Relaxed structures: InAs0.3125P0.6875/Ge0.875Sn0.125 on In0.8125Ga0.1875P(110)

Each layer is strained to the substrate's lattice, and an alloy is one quasirandom cell.

Bulk Ge0.875Sn0.125, strained in its (110) plane (28 Ge and 4 Sn atoms), relaxed in r2SCAN+rVV10:
32
Lattice="8.2038 0 0 0 11.602 0 0 0 8.1406" pbc="T T T"
Ge 6.137 4.327 1.036
Ge 4.105 5.751 1.038
Ge 2.072 10.159 1.04
Ge 0.002 11.6 1.037
Ge 4.108 0.017 1.053
Ge 2.065 4.297 1.052
Ge 8.2 5.671 1.114
Ge 6.144 10.257 1.116
Ge 4.114 1.476 3.022
Ge 8.19 1.477 3.024
Ge 2.065 2.801 2.971
Ge 6.133 2.9 3.035
Ge 8.17 7.245 3.01
Ge 4.13 7.257 3.024
Ge 2.048 8.618 2.973
Ge 6.151 8.733 3.029
Ge 8.12 5.777 4.975
Ge 6.14 10.269 4.978
Ge 4.169 0.118 5.057
Ge 8.137 0.098 5.072
Sn 2.06 4.314 5.06
Ge 6.13 4.339 5.07
Ge 4.168 5.854 5.075
Sn 2.066 10.17 5.078
Ge 6.151 2.922 7.142
Sn 0.053 7.175 7.148
Sn 6.078 8.81 7.128
Ge 4.13 1.455 7.155
Ge 8.173 1.454 7.155
Ge 2.048 2.824 7.209
Ge 4.066 7.183 7.159
Ge 2.146 8.686 7.215

A superlattice of the two layers (10 As, 56 Ge, 32 In, 22 P and 8 Sn atoms), relaxed in r2SCAN:
128
Lattice="8.2038 0 0 0 11.602 0 0 0 33.4214" pbc="T T T"
As 6.132 4.143 1.038
In 4.093 5.752 0.985
P 2.078 10.03 1.04
In 0.018 11.544 0.975
In 4.095 0.004 1.079
As 2.08 4.104 1.099
In 0.013 5.68 1.215
P 6.142 10.118 1.211
In 6.112 2.664 3.214
As 4.091 7.067 3.244
In 2.024 8.624 3.201
As 0.035 1.202 3.271
P 4.079 1.203 3.325
In 2.104 2.742 3.337
P 0.019 7.09 3.32
In 6.188 8.585 3.264
P 2.05 4.181 5.422
As 6.166 4.157 5.358
P 2.055 9.937 5.388
P 6.155 9.937 5.42
In 4.105 11.404 5.44
In 0.039 5.705 5.453
In 4.075 5.672 5.456
In 0.003 11.391 5.459
P 0.012 1.223 7.542
In 2.052 2.705 7.487
In 6.158 2.673 7.501
In 2.056 8.559 7.525
In 6.153 8.554 7.545
P 4.096 1.22 7.551
P 0.006 7.093 7.577
P 4.102 7.093 7.551
As 6.159 4.148 9.649
P 2.057 9.961 9.647
As 2.048 4.144 9.66
In 0.005 5.722 9.716
In 4.101 5.698 9.662
P 6.151 9.969 9.661
In 0.008 11.423 9.656
In 4.097 11.445 9.698
In 2.093 2.741 11.848
In 6.109 2.709 11.811
In 2.016 8.619 11.798
In 6.191 8.615 11.811
As 0.009 1.21 11.872
P 4.092 1.21 11.854
P 0.005 7.103 11.852
As 4.1 7.09 11.872
P 2.049 4.153 13.945
As 6.156 4.141 13.976
In 0.038 5.678 13.968
P 2.052 9.96 13.952
P 6.149 9.963 13.957
In 4.099 11.441 14.007
In 4.064 5.656 14.065
In 0 11.419 14.085
P 4.082 1.283 16.143
In 2.047 2.842 16.118
P 0.009 7.104 16.104
In 2.046 8.645 16.121
In 6.15 8.606 16.099
P 0.014 1.287 16.189
In 6.15 2.776 16.198
P 4.087 7.11 16.176
Ge 2.043 4.514 18.129
Ge 8.185 5.901 18.131
Ge 6.151 10.267 18.113
Ge 4.108 0.053 18.158
Ge 8.187 0.063 18.2
Ge 6.151 4.494 18.167
Ge 4.111 5.889 18.191
Ge 2.042 10.274 18.163
Ge 2.053 2.979 20.028
Ge 4.124 1.648 20.056
Ge 8.171 1.651 20.109
Ge 4.133 7.439 20.137
Ge 8.159 7.442 20.073
Ge 2.047 8.784 20.108
Ge 6.143 8.916 20.142
Ge 6.137 3.096 20.167
Ge 8.124 5.921 22.014
Ge 4.16 0.309 22.119
Ge 6.13 10.457 22.082
Ge 8.136 0.273 22.158
Sn 2.064 4.453 22.155
Ge 6.125 4.502 22.202
Ge 4.162 6.012 22.167
Sn 2.066 10.347 22.198
Ge 4.128 1.626 24.233
Ge 8.171 1.622 24.241
Sn 0.057 7.338 24.194
Ge 4.062 7.354 24.241
Sn 6.078 8.98 24.228
Ge 2.046 2.992 24.324
Ge 6.151 3.089 24.261
Ge 2.144 8.859 24.332
Ge 4.108 0.184 26.268
Ge 8.203 0.167 26.254
Ge 2.063 4.474 26.303
Ge 6.137 4.502 26.283
Ge 4.104 5.923 26.254
Ge 8.198 5.852 26.325
Ge 2.069 10.329 26.3
Ge 6.145 10.418 26.373
Ge 4.114 1.649 28.232
Ge 8.19 1.655 28.223
Ge 2.065 2.985 28.235
Ge 4.129 7.423 28.232
Ge 8.172 7.414 28.235
Ge 2.05 8.783 28.237
Ge 6.133 3.075 28.281
Ge 6.149 8.893 28.297
Ge 8.135 0.259 30.239
Ge 8.118 5.964 30.213
Ge 4.167 0.277 30.251
Sn 2.06 4.505 30.339
Ge 6.131 4.528 30.31
Ge 4.171 6.042 30.28
Sn 2.061 10.345 30.344
Ge 6.14 10.44 30.251
Ge 8.163 1.552 32.318
Ge 6.156 2.997 32.299
Ge 4.142 1.553 32.353
Ge 2.047 2.877 32.402
Sn 0.051 7.291 32.432
Ge 4.072 7.348 32.353
Sn 6.093 8.945 32.407
Ge 2.136 8.802 32.458
